Relaxed structures: SnPb2O4

Biaxial strain was applied to SnPb2O4 in the (001) plane. Positive strain is tensile. Indices refer to the conventional cell of the ordered crystal (P1). The atoms and the rest of the lattice relaxed, so that the only stress is the imposed one.

SnPb2O4 (P1), +1.5% biaxial strain in the (001) plane, relaxed in r2SCAN+rVV10 (our DFT code):
14
Lattice="0.9583 -0.0718 -8.2186 0.026 -5.1382 0.0054 -5.9311 -0.0005 -0.0018" pbc="T T T"
Pb -2.002 -2.644 -8.216
Sn 0.959 -0.074 -8.217
O -0.714 -4.263 -7.532
O -3.743 -3.702 -7.465
O -5.096 -0.884 -6.322
O -2.129 -1.883 -6.204
Pb -4.113 -2.684 -5.547
Pb -1.1 -0.054 -5.549
Pb -3.876 -5.149 -2.677
Sn -0.861 -2.577 -2.557
O -2.757 -3.318 -2.047
O 0.142 -4.245 -1.872
O -1.18 -1.539 -0.793
O -4.246 -0.958 -0.727

SnPb2O4 (P1), +1.5% biaxial strain in the (001) plane, relaxed in rVV10 (our DFT code):
14
Lattice="0.9887 -0.0726 -8.1971 0.027 -5.27 0.006 -6.0511 0.0001 0.006" pbc="T T T"
Pb -2.031 -2.71 -8.189
Sn 0.988 -0.074 -8.196
O -0.722 -4.379 -7.509
O -3.813 -3.8 -7.432
O -5.186 -0.864 -6.236
O -2.157 -1.975 -6.109
Pb -4.224 -2.746 -5.493
Pb -1.15 -0.058 -5.501
Pb -3.914 -5.276 -2.694
Sn -0.844 -2.644 -2.587
O -2.809 -3.362 -2.111
O 0.146 -4.388 -1.927
O -1.198 -1.578 -0.796
O -4.332 -0.981 -0.721

SnPb2O4 (P1), +1.5% biaxial strain in the (001) plane, relaxed in LDA (CP2K):
14
Lattice="0.9266 -0.0857 -8.0163 0.0243 -5.067 -0.0041 -5.8783 -0.0022 -0.0185" pbc="T T T"
Pb -2.007 -2.622 -8.024
Sn -4.951 -0.089 -8.033
O -0.717 -4.187 -7.321
O -3.709 -3.683 -7.277
O -5.103 -0.896 -6.157
O -2.159 -1.867 -6.049
Pb -4.112 -2.654 -5.414
Pb -1.133 -0.084 -5.394
Pb -3.813 -5.069 -2.65
Sn -0.837 -2.541 -2.541
O -2.721 -3.282 -2.016
O 0.171 -4.193 -1.868
O -1.204 -1.494 -0.801
O -4.223 -0.978 -0.753

SnPb2O4 (P1), +3% biaxial strain in the (001) plane, relaxed in r2SCAN+rVV10 (our DFT code):
14
Lattice="0.9696 -0.0677 -8.1015 0.0264 -5.2141 0.0092 -6.0188 -0.0005 -0.0037" pbc="T T T"
Pb -2.034 -2.679 -8.098
Sn -5.048 -0.071 -8.103
O -0.691 -4.291 -7.413
O -3.77 -3.784 -7.352
O -5.193 -0.899 -6.223
O -2.19 -1.89 -6.113
Pb -4.185 -2.706 -5.471
Pb -1.122 -0.063 -5.469
Pb -3.933 -5.208 -2.637
Sn -0.868 -2.626 -2.517
O -2.774 -3.376 -2.021
O 0.155 -4.302 -1.852
O -1.218 -1.542 -0.784
O -4.342 -0.999 -0.727

SnPb2O4 (P1), +3% biaxial strain in the (001) plane, relaxed in rVV10 (our DFT code):
14
Lattice="1.0087 -0.0632 -8.0577 0.0274 -5.3478 0.013 -6.1406 0.0001 0.0106" pbc="T T T"
Pb -2.056 -2.741 -8.044
Sn -5.131 -0.066 -8.045
O -0.675 -4.385 -7.355
O -3.815 -3.897 -7.278
O -5.285 -0.882 -6.112
O -2.22 -1.967 -5.995
Pb -4.29 -2.767 -5.39
Pb -1.166 -0.057 -5.399
Pb -3.972 -5.339 -2.645
Sn -0.852 -2.693 -2.543
O -2.822 -3.429 -2.077
O 0.167 -4.44 -1.898
O -1.248 -1.568 -0.794
O -4.442 -1.038 -0.724

SnPb2O4 (P1), +3% biaxial strain in the (001) plane, relaxed in LDA (CP2K):
14
Lattice="0.9377 -0.0826 -7.9044 0.0247 -5.1418 -0.0013 -5.9652 -0.0022 -0.0209" pbc="T T T"
Pb -2.04 -2.658 -7.913
Sn -5.027 -0.085 -7.923
O -0.702 -4.223 -7.209
O -3.74 -3.757 -7.169
O -5.194 -0.907 -6.062
O -2.215 -1.878 -5.96
Pb -4.181 -2.674 -5.34
Pb -1.154 -0.095 -5.317
Pb -3.871 -5.124 -2.616
Sn -0.845 -2.589 -2.504
O -2.74 -3.337 -1.994
O 0.181 -4.252 -1.85
O -1.236 -1.506 -0.789
O -4.315 -1.014 -0.755

SnPb2O4 (P1), +4.5% biaxial strain in the (001) plane, relaxed in r2SCAN+rVV10 (our DFT code):
14
Lattice="0.9772 -0.0626 -7.9767 0.0268 -5.29 0.0137 -6.1064 -0.0005 -0.0088" pbc="T T T"
Pb -2.069 -2.715 -7.973
Sn -5.128 -0.066 -7.984
O -0.684 -4.336 -7.294
O -3.816 -3.846 -7.243
O -5.283 -0.9 -6.113
O -2.245 -1.907 -6.01
Pb -4.259 -2.725 -5.388
Pb -1.146 -0.073 -5.38
Pb -3.991 -5.265 -2.599
Sn -0.875 -2.676 -2.479
O -2.797 -3.425 -2.001
O 0.159 -4.369 -1.837
O -1.244 -1.561 -0.768
O -4.428 -1.025 -0.722

SnPb2O4 (P1), +4.5% biaxial strain in the (001) plane, relaxed in rVV10 (our DFT code):
14
Lattice="1.0272 -0.0534 -7.9064 0.0278 -5.4257 0.0205 -6.23 0.0001 0.014" pbc="T T T"
Pb -2.082 -2.772 -7.887
Sn -5.2 -0.056 -7.89
O -0.651 -4.418 -7.201
O -3.844 -3.964 -7.129
O -5.368 -0.879 -5.967
O -2.269 -1.975 -5.861
Pb -4.355 -2.783 -5.276
Pb -1.181 -0.059 -5.285
Pb -4.031 -5.402 -2.596
Sn -0.86 -2.744 -2.497
O -2.844 -3.482 -2.05
O 0.173 -4.508 -1.879
O -1.28 -1.581 -0.777
O -4.535 -1.072 -0.716

SnPb2O4 (P1), +4.5% biaxial strain in the (001) plane, relaxed in LDA (CP2K):
14
Lattice="0.947 -0.0802 -7.7917 0.0251 -5.2167 0.001 -6.0521 -0.0023 -0.0251" pbc="T T T"
Pb -2.074 -2.695 -7.8
Sn -5.104 -0.083 -7.815
O -0.698 -4.274 -7.103
O -3.789 -3.814 -7.071
O -5.279 -0.911 -5.965
O -2.263 -1.9 -5.865
Pb -4.248 -2.694 -5.266
Pb -1.172 -0.111 -5.237
Pb -3.93 -5.18 -2.583
Sn -0.857 -2.641 -2.47
O -2.769 -3.385 -1.978
O 0.184 -4.318 -1.836
O -1.261 -1.528 -0.776
O -4.394 -1.033 -0.749

SnPb2O4 (P1), +4.5% biaxial strain in the (001) plane, other dimensions held, relaxed in r2SCAN+rVV10 (our DFT code):
14
Lattice="0.9866 -0.0781 -8.3251 0.0268 -5.2901 0.0025 -6.1065 -0.0005 -0.0024" pbc="T T T"
Sn -5.118 -0.082 -8.326
O -0.676 -4.36 -7.64
O -3.809 -3.856 -7.579
O -5.267 -0.932 -6.46
O -2.221 -1.923 -6.354
Pb -4.228 -2.74 -5.718
Pb -1.119 -0.095 -5.716
Pb -4.013 -5.252 -2.624
Sn -0.895 -2.68 -2.503
O -2.81 -3.431 -2.002
O 0.151 -4.358 -1.843
O -1.243 -1.564 -0.785
O -4.423 -1.012 -0.728
Pb -3.046 -2.651 0.001

SnPb2O4 (P1), +4.5% biaxial strain in the (001) plane, other dimensions held, relaxed in rVV10 (our DFT code):
14
Lattice="1.0112 -0.084 -8.3184 0.0278 -5.4257 0.0001 -6.23 0.0001 0.0009" pbc="T T T"
Pb -2.097 -2.802 -8.316
Sn -5.216 -0.086 -8.316
O -0.679 -4.471 -7.622
O -3.875 -3.976 -7.55
O -5.379 -0.935 -6.401
O -2.27 -2.006 -6.28
Pb -4.346 -2.811 -5.679
Pb -1.174 -0.106 -5.678
Pb -4.055 -5.381 -2.654
Sn -0.882 -2.749 -2.54
O -2.857 -3.491 -2.068
O 0.167 -4.489 -1.894
O -1.271 -1.592 -0.805
O -4.519 -1.044 -0.738

SnPb2O4 (P1), +4.5% biaxial strain in the (001) plane, other dimensions held, relaxed in LDA (CP2K):
14
Lattice="0.9551 -0.0917 -8.1188 0.025 -5.2167 -0.007 -6.0521 -0.0023 -0.0191" pbc="T T T"
Pb -2.065 -2.705 -8.129
Sn -5.095 -0.095 -8.136
O -0.693 -4.295 -7.428
O -3.783 -3.819 -7.388
O -5.265 -0.936 -6.288
O -2.244 -1.912 -6.186
Pb -4.223 -2.704 -5.574
Pb -1.15 -0.127 -5.553
Pb -3.947 -5.169 -2.604
Sn -0.872 -2.644 -2.49
O -2.779 -3.39 -1.98
O 0.177 -4.31 -1.842
O -1.259 -1.533 -0.789
O -4.388 -1.021 -0.753
